Relaxed surfaces of WLiCsS4 (I-4)

Miller indices refer to the conventional cell with roughly a = 8.1 Å, c = 5.9 Å. A slab's termination, or an adsorbate's site, needn't be the most stable one. Unless it was free, the lattice is the bulk crystal's, which may come from another functional.

A (100) slab (4 Cs, 4 Li, 16 S and 4 W atoms), relaxed in r2SCAN+rVV10:
28
Lattice="5.7654 0 0 0 8.0539 0 0 0 31.6055" pbc="T T F"
S 4.495 7.336 7.959
S 1.253 1.715 8.746
W 0.013 0.084 9.533
Li 2.89 0.119 9.519
Cs 4.278 4.125 9.686
S 1.308 6.545 10.329
S 4.499 0.855 11.148
S 1.612 3.255 12.168
S 4.177 5.635 12.933
Cs 1.381 0.015 13.677
Li 0.01 4.047 13.777
W 2.895 4.055 13.758
S 4.156 2.46 14.582
S 1.627 4.875 15.346
S 4.51 7.206 16.259
S 1.273 1.567 17.023
W 0.012 8.026 17.848
Li 2.892 8.034 17.828
Cs 4.264 4.012 17.928
S 1.294 6.446 18.673
S 4.495 0.772 19.437
S 1.617 3.172 20.457
S 4.19 5.535 21.277
Cs 1.395 7.956 21.919
Li 0.008 3.908 22.086
W 2.895 3.943 22.073
S 4.136 2.312 22.859
S 1.613 4.744 23.646

A (130) slab (10 Cs, 10 Li, 40 S and 10 W atoms), relaxed in r2SCAN+rVV10 with the first 24 atoms held:
70
Lattice="11.5308 0 0 2.8827 12.7343 0 0 0 29.1183" pbc="T T F"
S 1.274 1.275 13.245
S 7.039 1.275 13.245
S 4.156 3.818 13.327
S 9.922 3.818 13.327
S 1.609 6.326 13.284
S 7.374 6.326 13.284
Cs 4.324 8.914 13.286
Cs 10.089 8.914 13.286
S 7.374 11.502 13.288
S 13.14 11.502 13.288
W 2.883 5.094 14.559
Li 5.765 5.094 14.559
W 8.648 5.094 14.559
Li 11.531 5.094 14.559
Cs 4.324 1.273 15.833
Cs 10.089 1.273 15.833
S 1.609 3.861 15.835
S 7.374 3.861 15.835
S 4.156 6.369 15.791
S 9.922 6.369 15.791
S 4.492 11.42 15.831
S 10.257 11.42 15.831
S 7.039 8.912 15.874
S 12.804 8.912 15.874
S 10.369 8.822 7.978
S 12.719 6.133 8.142
S 6.995 6.427 8.078
S 4.295 8.81 8.081
Cs 13.016 11.202 8.327
Li 8.561 7.837 9.242
Li 2.817 7.416 9.339
W 11.46 7.482 9.319
W 5.67 7.641 9.322
S 4.483 6.321 10.643
S 10.042 6.349 10.551
S 12.754 8.683 10.638
S 6.895 8.973 10.557
S 10.239 1.247 10.683
S 4.502 1.258 10.701
Cs 7.188 3.904 10.706
Cs 1.494 3.831 10.781
S 4.127 11.461 10.754
S 9.952 11.475 10.754
W 5.765 0.002 11.983
Li 8.636 0.015 12.023
W 11.518 0.012 11.994
Li 5.774 12.717 11.961
Li 2.873 10.177 17.094
W 5.752 10.172 17.124
W 11.532 10.191 17.135
Li 8.656 10.197 17.158
Cs 12.954 6.361 18.319
Cs 7.245 6.272 18.428
S 4.469 8.939 18.434
S 10.274 8.936 18.422
S 7.01 11.455 18.366
S 12.838 11.453 18.36
S 1.23 1.496 18.478
S 4.497 3.88 18.477
S 6.896 1.215 18.562
S 10.041 3.819 18.563
W 5.676 2.551 19.797
W 11.465 2.695 19.797
Li 2.822 2.779 19.764
Li 8.566 2.335 19.886
Cs 4.378 11.715 20.794
S 4.293 1.386 21.033
S 7.005 3.755 21.047
S 1.191 4.052 20.966
S 10.382 1.355 21.144

A (110) slab (6 Cs, 6 Li, 24 S and 6 W atoms), relaxed in r2SCAN+rVV10 with the first 20 atoms held:
42
Lattice="6.383 0 0 1.1754 10.2878 0 0 0 33.4648" pbc="T T F"
S 5.333 0.896 12.729
S 2.73 6.04 12.729
Cs 1.89 2.572 13.885
Cs 5.669 7.716 13.885
S 4.98 3.949 15.041
S 2.376 9.092 15.041
S 4.147 0.671 16.201
S 1.543 5.815 16.201
Li 0 0 16.732
W 5.081 2.572 16.732
Li 3.779 5.144 16.732
W 2.477 7.716 16.732
S 0.783 2.2 17.264
S 4.562 7.344 17.264
S 4.031 3.468 18.424
S 1.428 8.612 18.424
Cs 3.191 0 19.58
Cs 0.588 5.144 19.58
S 6.282 1.377 20.735
S 3.678 6.521 20.735
Cs 3.148 0.07 8.437
S 6.317 1.367 9.3
S 3.52 6.544 9.276
S 2.955 3.192 10.503
S 6.467 8.432 10.458
Li 5.244 2.7 11.037
W 3.763 5.182 10.975
Li 2.252 7.595 10.995
W 7.513 10.271 11.018
S 5.887 4.954 11.453
S 3.183 9.781 11.59
S 6.643 8.408 21.862
S 2.779 3.283 21.98
W 0.043 0.014 22.445
Li 2.485 7.746 22.363
Li 5.034 2.565 22.52
W 3.73 5.178 22.482
S 5.817 4.794 23.024
S 3.311 9.895 22.956
S 5.395 0.849 24.186
S 2.687 6.168 24.161
Cs 5.698 7.743 25.037

A (110) slab (6 Cs, 6 Li, 24 S and 6 W atoms), relaxed in r2SCAN+rVV10:
42
Lattice="5.7654 0 0 0 11.3899 0 0 0 33.4648" pbc="T T F"
Cs 4.373 8.413 8.373
S 4.529 0.454 9.068
S 1.594 6.199 9.218
S 1.364 9.689 10.306
S 4.089 3.895 10.363
Li 2.907 0.097 10.798
W 0.026 11.372 10.797
Li 5.737 5.528 10.898
W 2.846 5.589 10.93
S 1.23 1.714 11.343
S 4.167 7.24 11.541
S 4.499 10.828 12.49
S 1.571 5.054 12.63
Cs 4.385 2.787 13.82
Cs 1.439 8.527 13.777
S 1.598 0.533 15.022
S 4.478 6.194 15.016
S 1.261 3.983 16.231
S 4.143 9.693 16.185
W 2.867 0 16.732
Li 5.753 0 16.732
Li 2.87 5.695 16.732
W 5.751 5.695 16.732
S 1.261 7.407 17.234
S 4.143 1.697 17.28
S 4.478 5.196 18.449
S 1.598 10.857 18.443
Cs 4.385 8.603 19.645
Cs 1.439 2.863 19.687
S 1.571 6.336 20.835
S 4.499 0.562 20.975
S 4.167 4.15 21.924
S 1.23 9.676 22.122
W 2.846 5.801 22.535
Li 5.737 5.862 22.567
W 0.026 0.018 22.668
Li 2.907 11.293 22.667
S 4.089 7.495 23.102
S 1.364 1.701 23.159
S 1.594 5.191 24.247
S 4.529 10.935 24.397
Cs 4.373 2.977 25.091

A (130) slab (10 Cs, 10 Li, 40 S and 10 W atoms), relaxed in r2SCAN+rVV10 with the first 24 atoms held:
70
Lattice="5.7654 0 0 0 25.4685 0 0 0 29.1183" pbc="T T F"
S 1.274 1.275 13.245
S 4.156 14.01 13.245
S 4.156 3.818 13.327
S 1.609 6.326 13.284
Cs 4.324 8.914 13.286
S 1.609 11.502 13.288
S 1.274 16.553 13.327
S 4.492 19.06 13.284
Cs 1.441 21.648 13.286
S 4.492 24.236 13.288
Li 0 5.094 14.559
W 2.883 5.094 14.559
W 0 17.828 14.559
Li 2.883 17.828 14.559
Cs 4.324 1.273 15.833
S 1.609 3.861 15.835
S 4.156 6.369 15.791
S 4.492 11.42 15.831
Cs 1.441 14.008 15.833
S 4.492 16.596 15.835
S 1.274 19.103 15.791
S 1.609 24.154 15.831
S 1.274 8.912 15.874
S 4.156 21.646 15.874
S 1.265 6.329 8.141
S 4.497 8.856 8.095
S 4.106 19.037 8.05
S 1.585 21.606 8.081
Cs 4.347 23.996 8.361
Li 2.841 7.687 9.346
W 2.833 20.272 9.317
Li 5.722 20.278 9.294
W 5.723 7.599 9.364
S 4.41 6.338 10.634
S 1.549 19.004 10.559
S 4.124 21.476 10.632
S 4.485 1.241 10.69
Cs 1.459 4.012 10.73
S 1.2 8.864 10.662
S 4.118 11.488 10.738
S 1.592 14.023 10.712
Cs 4.391 16.455 10.723
S 1.291 24.205 10.745
Li 2.885 0.017 12.018
W 5.765 0.01 12
Li 5.75 12.709 11.965
W 2.861 12.75 11.979
Li 2.885 10.171 17.1
W 5.765 10.178 17.118
W 2.861 22.906 17.139
Li 5.75 22.947 17.153
Cs 1.459 6.176 18.388
S 4.485 8.946 18.428
S 1.291 11.451 18.373
Cs 4.391 19.201 18.396
S 1.592 21.633 18.407
S 4.118 24.168 18.381
S 1.2 1.324 18.456
S 4.41 3.849 18.485
S 4.124 14.18 18.486
S 1.549 16.652 18.559
Li 2.841 2.5 19.772
W 5.723 2.589 19.754
W 2.833 15.384 19.801
Li 5.722 15.378 19.824
Cs 4.347 11.66 20.758
S 4.497 1.331 21.023
S 1.265 3.858 20.978
S 1.585 14.05 21.037
S 4.106 16.619 21.068

A (100) slab (6 Cs, 6 Li, 24 S and 6 W atoms), relaxed in r2SCAN+rVV10 with the first 14 atoms held:
42
Lattice="5.7654 0 0 0 8.0539 0 0 0 39.6593" pbc="T T F"
S 4.492 7.234 16.244
S 1.274 1.572 16.996
W 0 0 17.816
Li 2.883 0 17.816
Cs 4.324 4.027 17.816
S 1.274 6.482 18.637
S 4.492 0.82 19.389
S 1.609 3.207 20.271
S 4.156 5.599 21.023
Cs 1.441 0 21.843
Li 0 4.027 21.843
W 2.883 4.027 21.843
S 4.156 2.455 22.663
S 1.609 4.847 23.415
S 4.477 7.365 7.916
S 1.235 1.744 8.7
Li 2.872 0.149 9.477
W 5.76 0.115 9.489
Cs 4.267 4.154 9.635
S 1.289 6.577 10.289
S 4.482 0.888 11.103
S 1.595 3.283 12.112
S 4.161 5.658 12.89
Cs 1.359 0.036 13.644
W 2.879 4.072 13.705
Li 5.76 4.066 13.725
S 4.141 2.47 14.513
S 1.614 4.882 15.301
S 4.496 7.198 24.358
S 1.258 1.557 25.146
Li 2.877 8.015 25.934
Cs 4.242 3.991 26.016
W 5.762 8.008 25.954
S 1.278 6.422 26.769
S 4.477 0.744 27.548
S 1.599 3.139 28.556
S 4.171 5.503 29.371
Cs 1.384 7.927 30.024
W 2.877 3.912 30.171
Li 5.755 3.878 30.182
S 4.118 2.283 30.96
S 1.594 4.716 31.743
